Relaxed surfaces of IrOs3 (P63/mmc)

Miller indices refer to the conventional cell with roughly a = 2.7 Å, c = 17.4 Å. A slab's termination, or an adsorbate's site, needn't be the most stable one. Unless it was free, the lattice is the bulk crystal's, which may come from another functional.

A (0001) slab (2 Ir and 6 Os atoms), relaxed in r2SCAN with the first 4 atoms held:
8
Lattice="2.7333 0 0 -1.3666 2.3671 0 0 0 29.5563" pbc="T T F"
Os 1.367 0.789 11.435
Ir 0 0 13.664
Os 0 1.578 15.893
Os 0 0 18.015
Os 1.367 0.789 7.228
Os 0 0 9.307
Os 0 1.578 20.143
Ir 0 0 22.297

A (0001) slab with H2O added as an adsorbate (2 H, 14 Ir, 1 O and 42 Os atoms), relaxed in r2SCAN with the first 28 atoms held:
59
Lattice="-1.3666 7.1013 0 -6.8332 2.3671 0 0 0 29.5563" pbc="T T F"
Ir 0 0 6.01
Ir -4.1 2.367 6.01
Ir -1.367 2.367 6.01
Ir -5.467 4.734 6.01
Ir -2.733 4.734 6.01
Ir -6.833 7.101 6.01
Ir -4.1 7.101 6.01
Os -2.733 1.578 8.164
Os -6.833 3.945 8.164
Os -4.1 3.945 8.164
Os -1.367 3.945 8.164
Os -5.467 6.312 8.164
Os -2.733 6.312 8.164
Os -6.833 8.679 8.164
Os 0 0 10.291
Os -4.1 2.367 10.291
Os -1.367 2.367 10.291
Os -5.467 4.734 10.291
Os -2.733 4.734 10.291
Os -6.833 7.101 10.291
Os -4.1 7.101 10.291
Os -2.733 1.578 12.414
Os -6.833 3.945 12.414
Os -4.1 3.945 12.414
Os -1.367 3.945 12.414
Os -5.467 6.312 12.414
Os -2.733 6.312 12.414
Os -6.833 8.679 12.414
Ir -4.098 2.365 14.633
Ir -1.366 2.365 14.634
Ir -5.465 4.733 14.635
Ir -2.732 4.733 14.633
Ir -6.832 7.099 14.634
Ir -4.099 7.1 14.633
Ir -8.197 9.467 14.633
Os -1.36 0.782 16.864
Os -5.468 3.152 16.866
Os -2.728 3.158 16.864
Os -6.83 5.524 16.867
Os -4.093 5.518 16.866
Os -1.364 5.521 16.872
Os -5.469 7.886 16.865
Os -4.097 2.363 18.987
Os -1.366 2.363 18.991
Os -5.463 4.732 18.999
Os -2.729 4.732 19.003
Os -6.834 7.1 19.005
Os -4.097 7.1 18.989
Os -8.197 9.464 19.002
Os -1.372 0.819 21.069
Os -2.752 3.127 21.07
Os -5.443 3.174 21.066
Os -6.821 5.492 21.066
Os -4.127 5.525 21.064
Os -1.365 5.521 21.099
Os -5.431 7.882 21.069
O -1.34 5.507 23.382
H -1.241 4.561 23.572
H -7.309 8.27 23.573

A (0001) slab with H2O added as an adsorbate (2 H, 14 Ir, 1 O and 42 Os atoms), relaxed in r2SCAN with the first 28 atoms held:
59
Lattice="-1.3666 7.1013 0 -6.8332 2.3671 0 0 0 29.5563" pbc="T T F"
Os -1.367 0.789 5.978
Os -5.467 3.156 5.978
Os -2.733 3.156 5.978
Os -6.833 5.523 5.978
Os -4.1 5.523 5.978
Os -1.367 5.523 5.978
Os -5.467 7.89 5.978
Os 0 0 8.057
Os -4.1 2.367 8.057
Os -1.367 2.367 8.057
Os -5.467 4.734 8.057
Os -2.733 4.734 8.057
Os -6.833 7.101 8.057
Os -4.1 7.101 8.057
Os -1.367 0.789 10.185
Os -5.467 3.156 10.185
Os -2.733 3.156 10.185
Os -6.833 5.523 10.185
Os -4.1 5.523 10.185
Os -1.367 5.523 10.185
Os -5.467 7.89 10.185
Ir 0 0 12.414
Ir -4.1 2.367 12.414
Ir -1.367 2.367 12.414
Ir -5.467 4.734 12.414
Ir -2.733 4.734 12.414
Ir -6.833 7.101 12.414
Ir -4.1 7.101 12.414
Os -2.731 1.579 14.632
Os -6.835 3.946 14.632
Os -4.1 3.945 14.632
Os -1.367 3.943 14.632
Os -5.467 6.312 14.632
Os -2.733 6.312 14.632
Os -6.833 8.679 14.63
Os -0.001 0.001 16.767
Os -4.098 2.367 16.768
Os -1.366 2.367 16.783
Os -5.469 4.733 16.768
Os -2.731 4.732 16.767
Os -6.835 7.1 16.767
Os -4.099 7.104 16.767
Os -2.747 1.576 18.906
Os -6.823 3.935 18.905
Os -4.099 3.949 18.891
Os -1.362 3.96 18.909
Os -5.466 6.31 18.89
Os -2.736 6.312 18.892
Os -6.832 8.679 18.888
Ir -4.116 2.37 21.042
Ir -5.451 4.74 21.041
Ir -2.745 4.749 21.039
Ir -6.822 7.118 21.04
Ir -4.106 7.087 21.041
Ir -8.191 9.453 21.041
Ir -1.367 2.373 21.065
O -1.363 2.3 23.348
H -2.109 1.701 23.506
H -0.568 1.768 23.507

A (0001) slab with NH3 added as an adsorbate (3 H, 14 Ir, 1 N and 42 Os atoms), relaxed in r2SCAN with the first 28 atoms held:
60
Lattice="-1.3666 7.1013 0 -6.8332 2.3671 0 0 0 29.5563" pbc="T T F"
Os -1.367 0.789 5.978
Os -5.467 3.156 5.978
Os -2.733 3.156 5.978
Os -6.833 5.523 5.978
Os -4.1 5.523 5.978
Os -1.367 5.523 5.978
Os -5.467 7.89 5.978
Os 0 0 8.057
Os -4.1 2.367 8.057
Os -1.367 2.367 8.057
Os -5.467 4.734 8.057
Os -2.733 4.734 8.057
Os -6.833 7.101 8.057
Os -4.1 7.101 8.057
Os -1.367 0.789 10.185
Os -5.467 3.156 10.185
Os -2.733 3.156 10.185
Os -6.833 5.523 10.185
Os -4.1 5.523 10.185
Os -1.367 5.523 10.185
Os -5.467 7.89 10.185
Ir 0 0 12.414
Ir -4.1 2.367 12.414
Ir -1.367 2.367 12.414
Ir -5.467 4.734 12.414
Ir -2.733 4.734 12.414
Ir -6.833 7.101 12.414
Ir -4.1 7.101 12.414
Os -2.733 1.578 14.631
Os -6.833 3.943 14.63
Os -4.1 3.945 14.631
Os -1.366 3.945 14.631
Os -5.467 6.312 14.629
Os -2.732 6.313 14.63
Os -6.835 8.68 14.63
Os 0 0 16.783
Os -4.103 2.365 16.766
Os -1.364 2.366 16.766
Os -5.467 4.733 16.766
Os -2.733 4.737 16.766
Os -6.834 7.103 16.766
Os -4.098 7.101 16.766
Os -2.73 1.581 18.89
Os -4.099 3.94 18.89
Os -1.371 3.947 18.89
Os -6.829 3.96 18.902
Os -5.467 6.312 18.89
Os -2.749 6.308 18.902
Os -6.822 8.668 18.902
Ir -4.079 2.371 21.039
Ir -1.381 2.384 21.039
Ir -2.74 4.714 21.039
Ir -5.452 4.753 21.038
Ir -6.825 7.079 21.038
Ir -4.124 7.105 21.038
Ir 0 0 21.082
N 0 0 23.242
H -6.818 3.325 23.576
H -2.204 6.636 23.576
H -7.378 8.976 23.576
